Relaxed point defects in SnSrCa2Te4 (Fmm2)

Each is one defect in a periodic cell, named by the atoms that it adds and removes. Nearby atoms may have rearranged, and its site needn't be the most stable one. Unless it was free, the lattice is the bulk crystal's, which may come from another functional.

One interstitial H atom (Ca12HSn6Sr6Te24, charge +1), loosely relaxed in r2SCAN:
49
Lattice="-6.492 -4.5851 -9.179 6.492 -4.5851 -9.179 0 -9.1702 9.179" pbc="T T T"
Sn 0.023 -9.004 -18.004
Sr 0.017 -9.157 -13.766
Sn 0.017 -13.782 -13.653
Te 0.022 -11.45 -11.476
Ca -3.187 -6.872 -11.491
Ca 3.225 -6.869 -11.49
Te 0.017 -6.821 -11.509
Sr 0.018 -13.721 -9.179
Sn 0.018 -9.257 -9.161
Te -3.171 -9.156 -9.188
Te 3.209 -9.152 -9.19
Te -6.469 -6.77 -6.988
Te 0.019 -15.996 -6.865
Ca -3.218 -11.443 -6.885
Te 0.019 -11.408 -6.921
Ca 3.259 -11.441 -6.885
Ca -3.237 -6.866 -6.898
Te 0.02 -6.875 -6.895
Ca 3.28 -6.865 -6.899
Sn 0.014 -4.768 -4.738
Te -3.174 -13.734 -4.578
Te 3.21 -13.73 -4.582
Sr 0.019 -9.165 -4.58
Te -3.282 -9.146 -4.598
Te 3.319 -9.148 -4.594
Te -3.172 -4.583 -4.614
Te 3.207 -4.578 -4.617
Sn 0.017 -13.677 -4.435
Te 0.02 -2.418 -2.456
Te -6.473 -11.368 -2.354
Te 0.02 -11.484 -2.325
Ca -3.23 -11.432 -2.3
Ca 3.271 -11.434 -2.3
Ca -3.213 -6.863 -2.304
Ca 3.251 -6.859 -2.304
Te 0.019 -6.826 -2.348
H 0.01 -0.974 -1.361
Te -3.319 -13.73 -0.003
Sr 0.019 -13.732 -0.003
Te 3.357 -13.733 0
Te -3.174 -9.147 0.003
Te 3.21 -9.142 -0.002
Sr 0.019 -4.588 -0.001
Sn 0.017 -9.123 0.08
Ca -3.2 -11.432 2.293
Te 0.017 -11.414 2.26
Ca 3.238 -11.429 2.293
Te 0.022 -6.879 2.266
Sr 0.018 -9.132 4.571

One interstitial H atom (Ca12HSn6Sr6Te24, charge -1), loosely relaxed in r2SCAN:
49
Lattice="-6.492 -4.5851 -9.179 6.492 -4.5851 -9.179 0 -9.1702 9.179" pbc="T T T"
Sr -0.051 -9.145 -13.741
Te -0.035 -11.466 -11.484
Te -0.088 -6.82 -11.495
Ca 3.15 -6.885 -11.422
Ca -3.436 -6.644 -11.426
Te -3.246 -9.123 -9.178
Te 3.342 -4.589 -9.175
Sr -0.029 -13.714 -9.139
Sn -0.039 -9.175 -9.119
Te 3.149 -9.199 -9.134
Sr 0.097 -4.571 -9.13
Te -3.109 -4.551 -8.929
Ca -3.279 -11.431 -6.9
Te -0.016 -11.395 -6.907
Te -0.013 -6.946 -6.906
Te 6.473 -6.87 -6.861
Ca 3.24 -6.847 -6.881
Te 0.026 -15.999 -6.83
Ca 3.24 -11.484 -6.843
Ca -3.272 -6.913 -6.806
Te -3.103 -13.753 -4.69
Sn 6.459 -9.052 -4.675
Sn 0.031 -13.842 -4.59
Sr -0.031 -9.181 -4.55
Te 3.264 -9.151 -4.584
Sn -0.049 -4.686 -4.578
Te 3.148 -4.543 -4.571
Te 3.256 -13.745 -4.523
Te -3.33 -9.207 -4.541
Te -3.25 -4.609 -4.539
Te -0.184 -2.585 -2.375
Ca -3.356 -11.645 -2.251
Ca 3.179 -11.457 -2.255
Te 6.382 -11.264 -2.341
Ca -3.287 -6.899 -2.259
Te -0.035 -6.872 -2.296
Ca 3.219 -6.845 -2.29
H -4.874 -13.835 -2.217
Te -0.062 -11.437 -2.231
Sn -6.091 -13.761 -0.6
Te -3.231 -9.208 0.025
Te 3.164 -9.138 0.004
Sn -0.035 -9.232 0.059
Sr -0.046 -4.649 0.078
Ca 3.279 -11.485 2.262
Te 0.025 -11.414 2.331
Ca -3.227 -11.42 2.4
Te -0.022 -6.931 2.375
Sr 0.116 -9.2 4.758

One interstitial H atom (Ca12HSn6Sr6Te24, charge -3), loosely relaxed in r2SCAN:
49
Lattice="-6.492 -4.5851 -9.179 6.492 -4.5851 -9.179 0 -9.1702 9.179" pbc="T T T"
Sr 0.013 -9.187 -13.865
Te -0.027 -11.492 -11.513
Te -0.01 -6.876 -11.548
Ca 3.233 -6.818 -11.48
Ca -3.362 -6.8 -11.387
Sr -0.033 -13.778 -9.224
Te -3.182 -9.175 -9.204
Te 3.182 -9.143 -9.199
Sn -0.009 -9.163 -9.144
Sn -5.69 -5.171 -8.767
H -4.693 -4.799 -7.109
Te -0.067 -6.922 -7.012
Ca -3.435 -6.702 -7.045
Ca -3.311 -11.421 -6.905
Te -0.042 -11.407 -6.929
Ca 3.224 -11.447 -6.898
Ca 3.147 -6.83 -6.912
Te -0.117 -15.868 -6.745
Te 6.183 -7.119 -6.595
Te 3.121 -13.76 -4.654
Te -3.357 -9.1 -4.656
Sn -0.11 -13.785 -4.598
Te -3.279 -13.724 -4.65
Te 3.219 -9.188 -4.577
Sr -0.058 -9.092 -4.618
Te 3.168 -4.539 -4.587
Te -3.178 -4.598 -4.503
Sn -0.053 -4.552 -4.54
Sn 6.387 -9.32 -4.431
Te -0.077 -2.382 -2.53
Ca -3.261 -11.362 -2.415
Ca 3.26 -11.492 -2.298
Te 0.038 -11.293 -2.256
Ca -3.286 -6.88 -2.286
Ca 3.232 -6.853 -2.331
Te -0.02 -6.793 -2.29
Te -2.865 -13.542 -0.325
Sr 0.221 -13.733 -0.066
Te 3.411 -13.719 -0.019
Te -3.236 -9.173 0.002
Sn -0.012 -9.225 -0.001
Te 3.159 -9.139 -0.018
Sr 0.03 -4.386 0.013
Ca -3.459 -11.743 2.16
Te -0.06 -11.434 2.238
Ca 3.197 -11.469 2.253
Te -0.041 -6.807 2.277
Sr -0.081 -9.132 4.538
Te -0.008 -6.953 6.922

One interstitial H atom (Ca12HSn6Sr6Te24, charge -2, atomic moments summing to 0.5 μB), loosely relaxed in r2SCAN:
49
Lattice="-6.492 -4.5851 -9.179 6.492 -4.5851 -9.179 0 -9.1702 9.179" pbc="T T T"
Te -0.011 -11.404 -16.081
Sr -0.078 -9.152 -13.724
Te -0.048 -11.513 -11.518
Te -0.068 -6.82 -11.477
Ca 3.187 -6.876 -11.435
Ca -3.463 -6.624 -11.384
Sr -0.036 -13.765 -9.172
Te -3.236 -9.131 -9.181
Sn -0.016 -9.159 -9.107
Te 3.169 -9.194 -9.15
Sr 0.177 -4.583 -9.116
Te -2.996 -4.613 -8.885
Te 0.01 -7.014 -6.951
Ca 3.238 -11.488 -6.859
Ca -3.293 -11.428 -6.898
Te -0.02 -11.425 -6.92
Ca 3.261 -6.84 -6.891
Te 0.01 -15.977 -6.782
Ca -3.277 -6.949 -6.787
Te -3.12 -13.748 -4.691
Sn 0.002 -13.837 -4.585
Te 3.231 -9.149 -4.6
Sn 6.404 -9.068 -4.632
Sn -0.109 -4.667 -4.558
Te 3.127 -4.556 -4.575
Te 3.236 -13.744 -4.542
Te -3.359 -9.224 -4.534
Sr -0.066 -9.201 -4.549
Te -3.28 -4.617 -4.533
Te 6.315 -11.22 -2.45
Te -0.135 -2.562 -2.451
Ca 3.174 -11.46 -2.267
Ca -3.304 -6.919 -2.268
Te -0.043 -6.875 -2.294
Ca 3.211 -6.844 -2.302
Ca -3.457 -11.69 -2.189
Te -0.069 -11.426 -2.19
H -4.779 -13.736 -2.135
Sn -5.919 -13.708 -0.46
Te 3.408 -13.755 -0.004
Te -3.246 -9.22 0.025
Sn -0.043 -9.236 0.049
Te 3.152 -9.142 0
Sr -0.03 -4.594 0.05
Ca 3.272 -11.495 2.273
Te 0.026 -11.413 2.32
Te -0.033 -6.906 2.331
Ca -3.237 -11.434 2.386
Sr 0.082 -9.17 4.724

One interstitial H atom (Ca12HSn6Sr6Te24, atomic moments summing to 0.6 μB), loosely relaxed in r2SCAN:
49
Lattice="-6.492 -4.5851 -9.179 6.492 -4.5851 -9.179 0 -9.1702 9.179" pbc="T T T"
Sr 0.018 -9.144 -13.768
Sn 0.019 -13.767 -13.685
Te 0.023 -11.507 -11.545
Ca -3.219 -6.873 -11.495
Ca 3.254 -6.873 -11.494
Te 0.016 -6.817 -11.496
Sr 0.016 -13.731 -9.182
Te -3.179 -9.161 -9.2
Te 3.213 -9.157 -9.198
Sn 0.015 -9.192 -9.113
Sn 0.023 -18.146 -8.896
Te 0.025 -6.964 -6.997
Te -6.465 -6.77 -6.996
Ca -3.235 -11.447 -6.887
Te 0.017 -11.416 -6.917
Ca 3.273 -11.445 -6.887
Ca -3.221 -6.868 -6.911
Ca 3.272 -6.865 -6.91
Te 0.018 -15.835 -6.698
Te -3.179 -13.726 -4.567
Te 3.21 -13.723 -4.572
Sr 0.018 -9.164 -4.597
Te 3.317 -9.152 -4.608
Te -3.283 -9.15 -4.608
Sn 0.015 -4.729 -4.646
Te -3.174 -4.587 -4.618
Te 3.211 -4.582 -4.619
Sn 0.018 -13.737 -4.49
Te 0.018 -2.537 -2.556
Te -6.473 -11.381 -2.347
Ca -3.215 -11.427 -2.296
Te 0.022 -11.408 -2.257
Ca 3.257 -11.427 -2.296
Ca -3.225 -6.87 -2.312
Te 0.022 -6.855 -2.333
Ca 3.265 -6.869 -2.315
H 0.016 -0.895 -1.238
Te -3.308 -13.725 -0.006
Sr 0.022 -13.726 0.001
Te 3.353 -13.726 -0.004
Te -3.176 -9.148 0.001
Te 3.208 -9.144 -0.003
Sr 0.017 -4.599 -0.007
Sn 0.017 -9.175 0.055
Ca -3.223 -11.426 2.301
Te 0.016 -11.412 2.271
Ca 3.256 -11.425 2.3
Te 0.019 -6.895 2.263
Sr 0.017 -9.145 4.587
